Relaxed structures: P-4m2 HgCdTe2(001) [zincblende (100)] on I-42d CuInTe2(001)

2 cells of HgCdTe2(001) on 1 of CuInTe2(001), with [110] along [100]; the film is strained by −4.7% and −4.7% in the plane and +6.6% along its normal. The learned potential PET-MAD placed the film on the substrate, for up to three pairs of terminations. DFT then relaxed up to 6 Å on each side of the interface, with the rest of the substrate held and the rest of the film rigid, and the same atoms of each slab alone.

The interface (8 Cd, 8 Cu, 8 Hg, 8 In and 32 Te atoms), relaxed in r2SCAN+rVV10:
64
Lattice="6.2088 0 0 0 6.2088 0 0 0 64.8" pbc="T T F"
Te 1.667 4.446 6.596
Cu 0.487 3.672 8.625
In 2.628 5.711 8.715
Te 1.563 1.746 10.031
Te 4.738 4.439 10.083
Cu 3.118 3.091 11.603
In 0.004 0.044 11.652
Te 4.444 1.552 13.178
Te 1.765 4.657 13.178
Cu 3.104 0 14.729
In 0 3.104 14.729
Te 1.552 1.34 16.28
Te 4.657 4.869 16.28
Cu 0 0 17.831
In 3.104 3.104 17.831
Te 4.869 1.552 19.382
Te 1.34 4.657 19.382
In 3.104 0 20.933
Cu 0 3.104 20.933
Te 1.552 1.765 22.483
Te 4.657 4.444 22.483
In 0 0 24.034
Cu 3.104 3.104 24.034
Te 4.444 1.552 25.585
Te 1.765 4.657 25.585
Cu 3.107 6.204 27.107
In 0.029 3.075 27.16
Te 1.546 1.262 28.698
Te 4.636 4.865 28.673
Cu 5.762 0.426 30.101
In 2.963 3.197 30.233
Hg 0.808 4.394 31.325
Te 4.875 1.987 31.87
Te 2.421 0.823 33.408
Te 0.141 5.118 33.973
Cd 1.325 2.831 35.154
Cd 4.151 6.168 35.477
Te 5.92 1.459 37.049
Te 2.757 4.392 37.079
Hg 4.384 2.97 38.804
Hg 1.28 6.074 38.804
Te 2.832 1.418 40.557
Te 5.936 4.522 40.557
Cd 1.28 2.97 42.296
Cd 4.384 6.074 42.296
Te 5.936 1.418 44.034
Te 2.832 4.522 44.034
Hg 4.384 2.97 45.788
Hg 1.28 6.074 45.788
Te 2.832 1.418 47.541
Te 5.936 4.522 47.541
Cd 1.28 2.97 49.28
Cd 4.384 6.074 49.28
Te 5.936 1.418 51.019
Te 2.832 4.522 51.019
Hg 4.384 2.97 52.772
Hg 1.28 6.074 52.772
Te 2.847 1.423 54.522
Te 5.928 4.508 54.52
Cd 1.282 2.963 56.264
Cd 4.393 6.075 56.269
Te 2.529 4.824 58.049
Te 0.029 1.118 58.065
Hg 4.378 2.966 58.193

The strained slab of P-4m2 HgCdTe2(001) [zincblende (100)] alone (8 Cd, 8 Hg and 16 Te atoms), relaxed in r2SCAN+rVV10:
32
Lattice="6.2088 0 0 0 6.2088 0 0 0 38.4" pbc="T T F"
Hg 1.272 6.067 6.791
Te 3.124 1.713 6.939
Te 5.626 4.217 6.931
Cd 1.262 2.962 8.722
Cd 4.367 6.064 8.724
Te 5.939 1.39 10.469
Te 2.813 4.514 10.469
Hg 4.383 2.956 12.219
Hg 1.278 6.06 12.219
Te 2.83 1.403 13.973
Te 5.935 4.508 13.973
Cd 1.278 2.956 15.711
Cd 4.383 6.06 15.711
Te 5.935 1.403 17.45
Te 2.83 4.508 17.45
Hg 4.383 2.956 19.204
Hg 1.278 6.06 19.204
Te 2.83 1.403 20.957
Te 5.935 4.508 20.957
Cd 1.278 2.956 22.696
Cd 4.383 6.06 22.696
Te 5.935 1.403 24.434
Te 2.83 4.508 24.434
Hg 4.383 2.956 26.188
Hg 1.278 6.06 26.188
Te 2.845 1.409 27.937
Te 5.926 4.493 27.936
Cd 1.281 2.949 29.68
Cd 4.391 6.061 29.684
Te 0.028 1.103 31.481
Te 2.528 4.809 31.465
Hg 4.376 2.951 31.609
